Relaxed structures: In(101) on MoN(0001) (δ-MoN structure)

The metal film is strained to fit the substrate, and the learned potential PET-MAD placed it. DFT then relaxed the substrate's upper half and the film's two nearest planes, with the rest of the film rigid.

The strained film alone (52 In atoms), relaxed in r2SCAN+rVV10:
52
Lattice="11.4469 0 0 -5.7234 9.9133 0 0 0 32.3066" pbc="T T F"
In 0.823 0.24 17.408
In 5.411 3.377 17.413
In 3.85 8.931 17.838
In -1.052 5.781 17.983
In -2.942 8.077 18.084
In -0.343 2.822 18.162
In 7.332 0.931 18.413
In 2.567 3.129 18.497
In 3.344 5.973 18.496
In 4.36 0.602 18.628
In 8.278 3.726 18.608
In 6.344 6.161 18.59
In 0.946 7.831 18.62
In 5.574 9.872 20.366
In -1.516 5.323 21.128
In 0.649 2.957 21.214
In 1.584 5.981 21.226
In -3.696 7.617 21.212
In 5.942 1.479 21.339
In 9.151 2.188 21.317
In 3.85 3.795 21.281
In -0.612 8.324 21.309
In 2.586 9.146 21.286
In 2.749 0.693 21.352
In 6.849 4.491 21.365
In 4.703 6.964 21.355
In 9.415 0.495 24.033
In 1.05 1.258 24.033
In 4.132 2.02 24.033
In 7.214 2.783 24.033
In -1.151 3.545 24.033
In 1.931 4.308 24.033
In 5.013 5.071 24.033
In -3.352 5.833 24.033
In -0.271 6.596 24.033
In 2.811 7.358 24.033
In 5.893 8.121 24.033
In -2.472 8.883 24.033
In 0.61 9.646 24.033
In 4.529 0.414 26.732
In 7.611 1.176 26.732
In -0.754 1.939 26.732
In 2.328 2.702 26.732
In 5.41 3.464 26.732
In 8.492 4.227 26.732
In 0.127 4.989 26.732
In 3.209 5.752 26.732
In 6.291 6.514 26.732
In -2.074 7.277 26.732
In 1.007 8.039 26.732
In 4.089 8.802 26.732
In -4.276 9.565 26.732

The substrate's slab alone (64 Mo and 64 N atoms), relaxed in r2SCAN+rVV10:
128
Lattice="11.4469 0 0 -5.7234 9.9133 0 0 0 32.3066" pbc="T T F"
N 1.433 0.835 5.507
N 4.284 0.833 5.5
N 7.156 0.835 5.507
N 10.008 0.833 5.5
N 2.853 3.297 5.509
N 8.576 3.297 5.509
N -1.429 5.792 5.507
N 1.422 5.79 5.5
N 4.294 5.792 5.507
N 7.146 5.79 5.5
N -0.009 8.253 5.509
N 5.715 8.253 5.509
Mo 2.859 0.045 6.609
Mo 8.582 0.045 6.609
Mo 1.474 2.451 6.612
Mo 4.248 2.454 6.607
Mo 7.197 2.451 6.612
Mo 9.972 2.454 6.607
Mo -0.003 5.002 6.609
Mo 5.72 5.002 6.609
Mo -1.388 7.408 6.612
Mo 1.387 7.411 6.607
Mo 4.335 7.408 6.612
Mo 7.11 7.411 6.607
Mo 5.722 0 6.669
Mo 11.445 0 6.669
Mo 2.86 4.957 6.669
Mo 8.584 4.957 6.669
N 0.003 3.298 7.914
N 5.727 3.298 7.914
N -2.859 8.255 7.914
N 2.865 8.255 7.914
N 1.44 0.82 8.093
N 4.271 0.84 8.061
N 7.164 0.82 8.093
N 9.994 0.84 8.061
N 2.863 3.303 8.106
N 8.586 3.303 8.106
N -1.422 5.777 8.093
N 1.409 5.797 8.061
N 4.302 5.777 8.093
N 7.133 5.797 8.061
N 0.001 8.26 8.106
N 5.724 8.26 8.106
Mo 1.321 2.517 9.449
Mo 7.044 2.517 9.449
Mo -1.541 7.473 9.449
Mo 4.182 7.473 9.449
Mo 5.654 0.058 9.484
Mo 11.377 0.058 9.484
Mo -1.311 2.506 9.453
Mo 4.413 2.506 9.453
Mo 0.048 4.83 9.457
Mo 5.772 4.83 9.457
Mo 2.792 5.015 9.484
Mo 8.515 5.015 9.484
Mo -4.173 7.462 9.453
Mo 1.551 7.462 9.453
Mo -2.813 9.787 9.457
Mo 2.91 9.787 9.457
N 2.862 1.652 10.747
N 8.585 1.652 10.747
N 0 6.609 10.747
N 5.723 6.609 10.747
N 0 1.651 10.925
N 5.723 1.651 10.925
N -1.432 4.131 10.925
N 1.432 4.131 10.925
N 4.292 4.131 10.925
N 7.155 4.131 10.925
N -2.862 6.608 10.925
N 2.862 6.608 10.925
N -4.293 9.088 10.925
N -1.43 9.088 10.925
N 1.43 9.088 10.925
N 4.293 9.088 10.925
Mo 2.843 0.135 12.288
Mo 8.567 0.135 12.288
Mo 1.479 2.418 12.268
Mo 4.227 2.41 12.273
Mo 7.202 2.418 12.268
Mo 9.95 2.41 12.273
Mo -2.834 4.944 12.286
Mo 2.889 4.944 12.286
Mo -0.018 5.091 12.288
Mo 5.705 5.091 12.288
Mo -1.383 7.374 12.268
Mo 1.365 7.367 12.273
Mo 4.341 7.374 12.268
Mo 7.088 7.367 12.273
Mo -5.696 9.9 12.286
Mo 0.027 9.9 12.286
N 4.307 0.839 13.703
N 10.031 0.839 13.703
N -0.009 3.325 13.672
N 5.715 3.325 13.672
N 1.445 5.795 13.703
N 7.169 5.795 13.703
N -2.871 8.281 13.672
N 2.853 8.281 13.672
N 1.425 0.839 13.761
N 7.149 0.839 13.761
N -1.436 5.796 13.761
N 4.287 5.796 13.761
Mo 1.454 2.534 14.991
Mo 7.177 2.534 14.991
Mo -1.408 7.49 14.991
Mo 4.315 7.49 14.991
Mo 2.899 0.019 15.077
Mo 8.623 0.019 15.077
Mo -0.02 0.053 15.108
Mo 5.704 0.053 15.108
Mo -1.427 2.472 15.075
Mo 4.296 2.472 15.075
Mo -2.881 5.009 15.108
Mo 0.038 4.976 15.077
Mo 2.842 5.009 15.108
Mo 5.761 4.976 15.077
Mo -4.289 7.429 15.075
Mo 1.434 7.429 15.075
N 2.855 3.319 16.066
N 8.579 3.319 16.066
N -0.007 8.276 16.066
N 5.717 8.276 16.066
N 4.299 0.86 16.213
N 10.022 0.86 16.213
N 1.437 5.816 16.213
N 7.16 5.816 16.213

The strained film alone (52 In atoms), relaxed in r2SCAN+rVV10:
52
Lattice="11.4469 0 0 -5.7234 9.9133 0 0 0 32.3066" pbc="T T F"
In 4.783 0.103 18.129
In 7.865 0.866 18.129
In -0.5 1.628 18.129
In 2.582 2.391 18.129
In 5.664 3.153 18.129
In 8.745 3.916 18.129
In 0.38 4.679 18.129
In 3.462 5.441 18.129
In 6.544 6.204 18.129
In -1.821 6.966 18.129
In 1.261 7.729 18.129
In 4.343 8.491 18.129
In -4.022 9.254 18.129
In 2.989 0.714 20.983
In 6.071 1.477 20.983
In 9.153 2.239 20.983
In 0.788 3.002 20.983
In 3.869 3.764 20.983
In 6.951 4.527 20.983
In -1.414 5.289 20.983
In 1.668 6.052 20.983
In 4.75 6.814 20.983
In -3.615 7.577 20.983
In -0.533 8.34 20.983
In 2.549 9.102 20.983
In 5.63 9.865 20.983
In 9.548 0.638 23.805
In 1.183 1.4 23.805
In 4.265 2.163 23.805
In 7.347 2.925 23.805
In -1.018 3.688 23.805
In 2.063 4.45 23.805
In 5.145 5.213 23.805
In -3.22 5.976 23.805
In -0.138 6.738 23.805
In 2.944 7.501 23.805
In 6.026 8.263 23.805
In -2.339 9.026 23.805
In 0.743 9.788 23.805
In 4.662 0.556 26.505
In 7.744 1.319 26.505
In -0.621 2.081 26.505
In 2.461 2.844 26.505
In 5.543 3.606 26.505
In 8.625 4.369 26.505
In 0.26 5.132 26.505
In 3.342 5.894 26.505
In 6.423 6.657 26.505
In -1.942 7.419 26.505
In 1.14 8.182 26.505
In 4.222 8.944 26.505
In -4.143 9.707 26.505
